Relaxed structures: P-3m1 TiSe2(0001) on I4/mcm TiSb2(112)

14 cells of TiSe2(0001) on 3 of TiSb2(112), with [5-4-10] along [1-10]; the film is strained by +2.2% and +0.7% in the plane and −0.6% along its normal. The learned potential PET-MAD placed the film on the substrate, for up to three pairs of terminations. DFT then relaxed up to 6 Å on each side of the interface, with the rest of the substrate held and the rest of the film rigid, and the same atoms of each slab alone.

The interface (60 Sb, 56 Se and 58 Ti atoms), relaxed in r2SCAN+rVV10:
174
Lattice="0 9.4434 0 -16.6113 0 0 0 0 35.84" pbc="T T F"
Sb -13.321 2.363 6.752
Sb -7.784 2.363 6.752
Sb -2.247 2.363 6.752
Sb -15.156 5.618 7.392
Sb -9.619 5.618 7.392
Sb -4.082 5.618 7.392
Sb -15.165 8.542 7.389
Sb -9.628 8.542 7.389
Sb -4.091 8.542 7.389
Ti -12.317 4.76 7.666
Ti -6.78 4.76 7.666
Ti -1.243 4.76 7.666
Ti -12.321 9.406 7.667
Ti -6.784 9.406 7.667
Ti -1.247 9.406 7.667
Sb -16.221 2.358 8.115
Sb -10.684 2.358 8.115
Sb -5.147 2.358 8.115
Sb -12.318 7.084 9.236
Sb -6.781 7.084 9.236
Sb -1.244 7.084 9.236
Ti -16.355 0.022 10.005
Ti -10.818 0.022 10.005
Ti -5.281 0.022 10.005
Sb -13.603 0.921 10.005
Sb -8.066 0.921 10.005
Sb -2.529 0.921 10.005
Sb -13.608 3.798 9.997
Sb -8.071 3.798 9.997
Sb -2.534 3.798 9.997
Ti -16.36 4.703 10.007
Ti -10.823 4.703 10.007
Ti -5.286 4.703 10.007
Sb -14.816 7.083 10.71
Sb -9.279 7.083 10.71
Sb -3.742 7.083 10.71
Sb -16.383 2.362 11.71
Sb -10.846 2.362 11.71
Sb -5.309 2.362 11.71
Ti -14.851 0 12.463
Ti -9.314 0 12.463
Ti -3.777 0 12.463
Ti -14.851 4.722 12.463
Ti -9.314 4.722 12.463
Ti -3.777 4.722 12.463
Sb -12.083 5.648 12.463
Sb -6.545 5.648 12.463
Sb -1.008 5.648 12.463
Sb -12.083 8.517 12.463
Sb -6.545 8.517 12.463
Sb -1.008 8.517 12.463
Sb -13.314 2.364 13.19
Sb -7.775 2.361 13.185
Sb -2.239 2.365 13.198
Sb -14.895 7.094 14.232
Sb -9.372 7.08 14.229
Sb -3.806 7.092 14.257
Ti -13.347 0.039 14.902
Ti -7.807 0.017 14.871
Ti -2.271 0.033 14.927
Sb -10.604 0.898 14.938
Sb -5.046 0.898 14.925
Sb -16.144 3.849 14.934
Sb -10.6 3.824 14.939
Sb -5.046 3.82 14.938
Ti -13.352 4.71 14.89
Ti -7.813 4.702 14.889
Ti -2.275 4.707 14.913
Sb -16.125 0.928 14.955
Sb -6.339 7.089 15.712
Sb -11.881 7.088 15.77
Sb -0.776 7.104 15.757
Sb -7.838 2.346 16.678
Sb -13.398 2.401 16.719
Sb -2.305 2.362 16.741
Sb -9.163 5.67 17.276
Sb -9.122 8.579 17.34
Ti -11.944 0.004 17.434
Ti -11.868 4.749 17.397
Ti -6.45 4.777 17.374
Ti -0.854 4.848 17.434
Sb -14.62 5.63 17.379
Sb -3.589 5.607 17.428
Sb -14.608 8.539 17.355
Sb -3.619 8.518 17.359
Ti -6.407 9.329 17.398
Ti -0.743 9.433 17.399
Sb -10.462 2.337 17.799
Sb -5.033 2.349 17.885
Sb -16.079 2.451 17.858
Se -12.451 0.767 20.107
Se -7.545 4.85 20.093
Se -6.463 8.351 20.109
Se -11.379 4.29 20.153
Se -0.614 6.163 20.168
Se -10.081 7.589 20.223
Se -16.11 0.124 20.262
Se -8.859 1.561 20.258
Se -14.839 3.51 20.343
Se -13.641 6.878 20.276
Se -2.912 8.931 20.343
Se -1.777 2.88 20.352
Se -4.065 5.55 20.392
Se -5.257 2.214 20.528
Ti -10.879 2.166 21.722
Ti -9.7 5.61 21.686
Ti -6.072 6.21 21.734
Ti -12.066 8.236 21.744
Ti -8.475 8.937 21.728
Ti -14.478 1.458 21.754
Ti -7.356 2.913 21.822
Ti -15.588 7.535 21.753
Ti -4.885 0.075 21.86
Ti -1.392 0.857 21.897
Ti -0.176 4.191 21.855
Ti -13.257 4.879 21.854
Ti -2.502 6.932 21.851
Ti -3.647 3.619 21.957
Se -10.471 0.173 23.2
Se -6.924 0.824 23.239
Se -12.822 2.8 23.212
Se -9.335 3.568 23.191
Se -11.604 6.221 23.244
Se -8.093 6.903 23.16
Se -14.017 8.901 23.23
Se -16.352 2.151 23.322
Se -5.755 4.254 23.299
Se -15.203 5.562 23.3
Se -4.542 7.544 23.303
Se -0.918 8.225 23.303
Se -3.348 1.496 23.357
Se -2.085 4.92 23.39
Se -15.986 0.146 26.295
Se -12.427 0.821 26.295
Se -8.867 1.495 26.295
Se -5.308 2.17 26.295
Se -1.748 2.844 26.295
Se -14.8 3.519 26.295
Se -11.24 4.194 26.295
Se -7.681 4.868 26.295
Se -4.121 5.543 26.295
Se -0.561 6.217 26.295
Se -13.613 6.892 26.295
Se -10.054 7.566 26.295
Se -6.494 8.241 26.295
Se -2.935 8.915 26.295
Ti -4.913 0.128 27.797
Ti -1.353 0.802 27.797
Ti -14.405 1.477 27.797
Ti -10.846 2.151 27.797
Ti -7.286 2.826 27.797
Ti -3.727 3.501 27.797
Ti -0.167 4.175 27.797
Ti -13.219 4.85 27.797
Ti -9.659 5.524 27.797
Ti -6.099 6.199 27.797
Ti -2.54 6.873 27.797
Ti -15.592 7.548 27.797
Ti -12.032 8.222 27.797
Ti -8.473 8.897 27.797
Se -10.442 0.134 29.296
Se -6.882 0.808 29.296
Se -3.323 1.483 29.296
Se -16.374 2.158 29.296
Se -12.815 2.832 29.296
Se -9.255 3.507 29.296
Se -5.696 4.181 29.296
Se -2.136 4.856 29.296
Se -15.188 5.53 29.296
Se -11.628 6.205 29.296
Se -8.069 6.879 29.296
Se -4.509 7.554 29.296
Se -0.95 8.228 29.296
Se -14.001 8.903 29.296

The strained slab of P-3m1 TiSe2(0001) alone (56 Se and 28 Ti atoms), relaxed in r2SCAN+rVV10:
84
Lattice="0 9.4434 0 -16.6113 0 0 0 0 22.4" pbc="T T F"
Se -15.97 0.208 6.622
Se -12.409 0.882 6.622
Se -8.851 1.558 6.622
Se -5.29 2.231 6.622
Se -1.731 2.907 6.621
Se -14.782 3.58 6.622
Se -11.223 4.255 6.622
Se -7.663 4.929 6.622
Se -4.104 5.605 6.621
Se -0.544 6.278 6.621
Se -13.596 6.953 6.622
Se -10.036 7.627 6.622
Se -6.478 8.303 6.622
Se -2.918 8.977 6.621
Ti -4.891 0.213 8.125
Ti -1.327 0.881 8.123
Ti -14.383 1.559 8.124
Ti -10.819 2.23 8.124
Ti -7.264 2.91 8.124
Ti -3.701 3.58 8.124
Ti -0.145 4.257 8.123
Ti -13.194 4.927 8.124
Ti -9.639 5.607 8.125
Ti -6.075 6.279 8.123
Ti -2.519 6.957 8.123
Ti -15.568 7.625 8.124
Ti -12.011 8.305 8.124
Ti -8.447 8.975 8.124
Se -10.428 0.201 9.621
Se -6.867 0.875 9.621
Se -3.308 1.55 9.621
Se -16.359 2.224 9.62
Se -12.8 2.899 9.621
Se -9.24 3.573 9.621
Se -5.681 4.249 9.621
Se -2.121 4.922 9.62
Se -15.174 5.597 9.621
Se -11.614 6.271 9.621
Se -8.055 6.946 9.621
Se -4.494 7.62 9.621
Se -0.935 8.296 9.621
Se -13.986 8.969 9.621
Se -15.956 0.193 12.667
Se -12.396 0.868 12.667
Se -8.837 1.542 12.667
Se -5.277 2.216 12.667
Se -1.718 2.891 12.667
Se -14.769 3.566 12.667
Se -11.21 4.24 12.667
Se -7.65 4.915 12.667
Se -4.091 5.589 12.667
Se -0.531 6.264 12.667
Se -13.583 6.938 12.667
Se -10.023 7.613 12.667
Se -6.464 8.287 12.667
Se -2.904 8.962 12.667
Ti -4.883 0.175 14.169
Ti -1.323 0.849 14.169
Ti -14.375 1.524 14.169
Ti -10.815 2.198 14.169
Ti -7.255 2.873 14.169
Ti -3.696 3.547 14.169
Ti -0.136 4.222 14.169
Ti -13.188 4.896 14.169
Ti -9.629 5.571 14.169
Ti -6.069 6.245 14.169
Ti -2.509 6.92 14.169
Ti -15.561 7.594 14.169
Ti -12.002 8.269 14.169
Ti -8.442 8.943 14.169
Se -10.411 0.18 15.668
Se -6.852 0.855 15.668
Se -3.292 1.53 15.668
Se -16.344 2.204 15.668
Se -12.784 2.879 15.668
Se -9.225 3.553 15.668
Se -5.665 4.228 15.668
Se -2.106 4.902 15.668
Se -15.157 5.577 15.668
Se -11.598 6.251 15.668
Se -8.038 6.926 15.668
Se -4.479 7.6 15.668
Se -0.919 8.275 15.668
Se -13.971 8.949 15.668

The interface (60 Sb, 56 Se and 58 Ti atoms), relaxed in r2SCAN+rVV10:
174
Lattice="0 9.4434 0 -16.6113 0 0 0 0 38.4" pbc="T T F"
Sb -14.927 4.616 7.412
Sb -9.39 4.616 7.412
Sb -3.853 4.616 7.412
Ti -12.116 4.641 7.781
Ti -6.579 4.641 7.781
Ti -1.042 4.641 7.781
Sb -16.567 2.223 8.149
Sb -11.03 2.223 8.149
Sb -5.493 2.223 8.149
Sb -12.102 7.08 9.089
Sb -6.565 7.08 9.089
Sb -1.028 7.08 9.089
Sb -13.615 0.853 9.924
Sb -8.078 0.853 9.924
Sb -2.541 0.853 9.924
Ti -16.352 0.048 9.969
Ti -10.814 0.048 9.969
Ti -5.277 0.048 9.969
Sb -13.56 3.728 10.05
Sb -8.023 3.728 10.05
Sb -2.485 3.728 10.05
Ti -16.342 4.645 10.066
Ti -10.805 4.645 10.066
Ti -5.268 4.645 10.066
Sb -14.77 7.092 10.516
Sb -9.233 7.092 10.516
Sb -3.696 7.092 10.516
Sb -16.359 2.337 11.735
Sb -10.822 2.337 11.735
Sb -5.285 2.337 11.735
Ti -14.841 4.754 12.439
Ti -9.304 4.754 12.439
Ti -3.767 4.754 12.439
Sb -12.11 8.521 12.404
Sb -6.572 8.521 12.404
Sb -1.035 8.521 12.404
Ti -14.869 9.414 12.441
Ti -9.332 9.414 12.441
Ti -3.794 9.414 12.441
Sb -12.075 5.654 12.461
Sb -6.538 5.654 12.461
Sb -1.001 5.654 12.461
Sb -13.306 2.361 13.19
Sb -7.769 2.361 13.19
Sb -2.231 2.361 13.19
Sb -14.895 7.106 14.145
Sb -9.367 7.102 14.132
Sb -3.823 7.103 14.134
Ti -2.302 4.717 14.839
Ti -13.364 0.034 14.895
Ti -7.823 0.046 14.91
Ti -2.307 0.056 14.897
Sb -16.128 0.908 14.934
Sb -16.142 3.79 14.886
Sb -10.629 3.802 14.907
Sb -5.089 3.79 14.864
Ti -13.385 4.707 14.916
Ti -7.843 4.71 14.883
Sb -10.594 0.928 14.972
Sb -5.057 0.923 14.96
Sb -11.878 7.13 15.615
Sb -6.357 7.136 15.608
Sb -0.794 7.145 15.588
Sb -13.459 2.403 16.902
Sb -7.894 2.401 16.89
Sb -2.427 2.389 16.852
Sb -3.648 5.766 17.131
Ti -0.874 4.845 17.199
Sb -9.177 5.789 17.238
Ti -11.9 4.846 17.325
Ti -6.343 4.802 17.287
Sb -14.689 5.765 17.342
Ti -11.886 9.39 17.439
Ti -0.847 9.387 17.401
Sb -3.549 8.64 17.468
Sb -14.599 8.654 17.488
Sb -9.061 8.651 17.494
Ti -6.34 9.435 17.467
Sb -16.295 2.39 18.24
Sb -10.58 2.426 18.247
Sb -4.973 2.473 18.439
Sb -6.21 7.107 19.038
Sb -11.627 7.192 19.117
Sb -0.568 7.261 19.209
Sb -13.509 4.013 19.522
Sb -7.967 4.513 19.53
Sb -2.421 4.923 19.581
Ti -16.227 4.801 19.654
Ti -10.789 4.767 20.115
Ti -5.255 4.787 20.288
Se -10.324 2.74 22.025
Se -7.892 9.408 22.041
Se -4.311 0.605 22.127
Se -0.818 1.287 22.148
Se -13.862 1.991 22.109
Se -6.667 3.332 22.09
Se -12.617 5.402 22.13
Se -9.178 6.075 22.078
Se -15.047 8.07 22.111
Se -11.484 8.752 22.095
Se -16.291 4.687 22.167
Se -5.486 6.664 22.169
Se -1.994 7.359 22.211
Se -3.235 3.947 22.285
Ti -9.86 0.675 23.543
Ti -6.281 1.219 23.615
Ti -7.544 7.421 23.592
Ti -13.426 9.425 23.613
Ti -2.774 1.885 23.74
Ti -15.838 2.579 23.672
Ti -12.301 3.316 23.657
Ti -8.795 4.067 23.657
Ti -14.626 6.11 23.665
Ti -11.071 6.818 23.68
Ti -3.904 8.055 23.686
Ti -0.371 8.73 23.663
Ti -5.188 4.642 23.764
Ti -1.668 5.387 23.783
Se -8.304 1.999 25.037
Se -11.843 1.322 25.103
Se -14.252 4.018 25.096
Se -10.691 4.709 25.123
Se -7.179 5.372 25.123
Se -13.054 7.404 25.146
Se -9.477 8.125 25.104
Se -5.966 8.689 25.117
Se -15.407 0.622 25.159
Se -4.79 2.589 25.193
Se -1.187 3.301 25.162
Se -3.596 6.019 25.237
Se -16.581 6.691 25.16
Se -2.364 9.355 25.219
Se -4.337 0.61 28.168
Se -0.778 1.284 28.168
Se -13.829 1.959 28.168
Se -10.27 2.633 28.168
Se -6.71 3.308 28.168
Se -3.151 3.982 28.168
Se -16.203 4.657 28.168
Se -12.643 5.331 28.168
Se -9.083 6.006 28.168
Se -5.524 6.681 28.168
Se -1.964 7.355 28.168
Se -15.016 8.03 28.168
Se -11.456 8.704 28.168
Se -7.897 9.379 28.168
Ti -9.875 0.591 29.67
Ti -6.316 1.266 29.67
Ti -2.756 1.94 29.67
Ti -15.808 2.615 29.67
Ti -12.248 3.289 29.67
Ti -8.689 3.964 29.67
Ti -5.129 4.638 29.67
Ti -1.57 5.313 29.67
Ti -14.621 5.988 29.67
Ti -11.062 6.662 29.67
Ti -7.502 7.337 29.67
Ti -3.943 8.011 29.67
Ti -0.383 8.686 29.67
Ti -13.435 9.36 29.67
Se -15.404 0.597 31.168
Se -11.844 1.272 31.168
Se -8.285 1.946 31.168
Se -4.725 2.621 31.168
Se -1.166 3.296 31.168
Se -14.217 3.97 31.168
Se -10.658 4.644 31.168
Se -7.098 5.319 31.168
Se -3.539 5.994 31.168
Se -16.59 6.668 31.168
Se -13.031 7.343 31.168
Se -9.471 8.017 31.168
Se -5.912 8.692 31.168
Se -2.352 9.366 31.168

The interface (60 Sb, 56 Se and 58 Ti atoms), relaxed in r2SCAN+rVV10:
174
Lattice="0 9.4434 0 -16.6113 0 0 0 0 35.84" pbc="T T F"
Sb -15.079 5.572 6.621
Sb -9.542 5.572 6.621
Sb -4.005 5.572 6.621
Sb -15.088 8.592 6.617
Sb -9.551 8.592 6.617
Sb -4.014 8.592 6.617
Ti -12.24 4.785 6.945
Ti -6.703 4.785 6.945
Ti -1.166 4.785 6.945
Ti -12.242 9.379 6.942
Ti -6.705 9.379 6.942
Ti -1.168 9.379 6.942
Sb -11.102 2.358 7.378
Sb -5.565 2.358 7.378
Sb -0.028 2.358 7.378
Sb -12.283 7.084 8.51
Sb -6.746 7.084 8.51
Sb -1.208 7.084 8.51
Ti -16.365 0.027 9.236
Ti -10.828 0.027 9.236
Ti -5.291 0.027 9.236
Sb -13.622 0.929 9.201
Sb -8.085 0.929 9.201
Sb -2.548 0.929 9.201
Sb -13.627 3.789 9.194
Sb -8.089 3.789 9.194
Sb -2.552 3.789 9.194
Ti -16.368 4.698 9.238
Ti -10.831 4.698 9.238
Ti -5.294 4.698 9.238
Sb -14.8 7.083 9.96
Sb -9.262 7.083 9.96
Sb -3.725 7.083 9.96
Sb -16.38 2.362 10.954
Sb -10.843 2.362 10.954
Sb -5.306 2.362 10.954
Ti -14.851 0 11.697
Ti -9.314 0 11.697
Ti -3.777 0 11.697
Ti -14.851 4.722 11.697
Ti -9.314 4.722 11.697
Ti -3.777 4.722 11.697
Sb -12.083 5.648 11.697
Sb -6.545 5.648 11.697
Sb -1.008 5.648 11.697
Sb -12.083 8.517 11.697
Sb -6.545 8.517 11.697
Sb -1.008 8.517 11.697
Sb -13.306 2.361 12.446
Sb -7.769 2.361 12.446
Sb -2.231 2.361 12.446
Sb -14.894 7.078 13.418
Sb -9.347 7.085 13.406
Sb -3.796 7.085 13.411
Ti -13.369 0.019 14.133
Ti -7.813 0.024 14.131
Sb -10.584 0.918 14.149
Sb -5.052 3.8 14.126
Ti -7.834 4.697 14.119
Ti -2.281 4.693 14.14
Ti -2.292 0.031 14.152
Sb -16.131 0.914 14.226
Sb -5.05 0.921 14.204
Sb -16.127 3.804 14.214
Sb -10.589 3.807 14.218
Ti -13.363 4.698 14.15
Sb -11.876 7.077 14.842
Sb -6.335 7.093 14.82
Sb -0.806 7.076 14.889
Sb -7.908 2.345 16.053
Sb -13.433 2.366 16.055
Sb -2.393 2.369 16.081
Ti -11.887 0.011 16.506
Ti -6.361 4.702 16.481
Ti -0.887 0.007 16.616
Ti -11.934 4.746 16.599
Ti -0.844 4.717 16.628
Sb -3.531 5.578 16.635
Sb -9.047 8.57 16.645
Sb -3.564 8.556 16.641
Ti -6.378 9.422 16.606
Sb -14.618 5.611 16.68
Sb -9.038 5.609 16.667
Sb -14.579 8.563 16.693
Sb -16.091 2.339 17.294
Sb -5.072 2.372 17.327
Sb -10.602 2.371 17.356
Sb -6.422 6.984 17.861
Sb -11.931 7.168 17.897
Sb -1.002 7.087 17.957
Se -1.786 0.645 20.203
Se -4.194 3.342 20.242
Se -0.612 4.051 20.212
Se -14.84 1.338 20.282
Se -7.743 2.682 20.288
Se -13.63 4.703 20.317
Se -2.98 6.751 20.259
Se -5.387 9.42 20.286
Se -11.269 2.01 20.353
Se -10.113 5.393 20.39
Se -15.99 7.398 20.35
Se -8.944 8.73 20.351
Se -6.603 6.085 20.458
Se -12.501 8.05 20.468
Ti -3.755 1.335 21.744
Ti -0.245 2.044 21.743
Ti -7.338 0.654 21.828
Ti -13.293 2.685 21.817
Ti -6.115 3.941 21.824
Ti -2.577 4.72 21.763
Ti -15.629 5.349 21.824
Ti -1.41 8.102 21.825
Ti -10.839 0.018 21.879
Ti -9.659 3.377 21.866
Ti -4.966 7.469 21.872
Ti -14.514 8.816 21.901
Ti -12.099 5.975 21.954
Ti -8.615 6.75 21.956
Se -2.192 2.676 23.244
Se -16.478 0.013 23.308
Se -12.882 0.656 23.319
Se -5.719 1.986 23.305
Se -15.28 3.328 23.295
Se -8.092 4.682 23.348
Se -4.544 5.368 23.257
Se -1.024 6.033 23.272
Se -14.102 6.716 23.34
Se -3.355 8.783 23.3
Se -9.283 1.333 23.353
Se -11.69 3.969 23.368
Se -10.533 7.412 23.41
Se -6.92 8.092 23.354
Se -1.798 0.641 26.342
Se -14.849 1.316 26.342
Se -11.29 1.99 26.342
Se -7.73 2.665 26.342
Se -4.171 3.34 26.342
Se -0.611 4.014 26.342
Se -13.663 4.689 26.342
Se -10.103 5.363 26.342
Se -6.544 6.038 26.342
Se -2.984 6.712 26.342
Se -16.036 7.387 26.342
Se -12.476 8.061 26.342
Se -8.917 8.736 26.342
Se -5.357 9.41 26.342
Ti -7.335 0.623 27.844
Ti -3.776 1.298 27.844
Ti -0.216 1.972 27.844
Ti -13.268 2.647 27.844
Ti -9.709 3.321 27.844
Ti -6.149 3.996 27.844
Ti -2.589 4.67 27.844
Ti -15.641 5.345 27.844
Ti -12.082 6.019 27.844
Ti -8.522 6.694 27.844
Ti -4.962 7.368 27.844
Ti -1.403 8.043 27.844
Ti -14.454 8.717 27.844
Ti -10.895 9.392 27.844
Se -12.864 0.629 29.343
Se -9.305 1.304 29.343
Se -5.745 1.978 29.343
Se -2.186 2.653 29.343
Se -15.237 3.327 29.343
Se -11.678 4.002 29.343
Se -8.118 4.676 29.343
Se -4.559 5.351 29.343
Se -0.999 6.025 29.343
Se -14.051 6.7 29.343
Se -10.491 7.374 29.343
Se -6.931 8.049 29.343
Se -3.372 8.723 29.343
Se -16.424 9.398 29.343
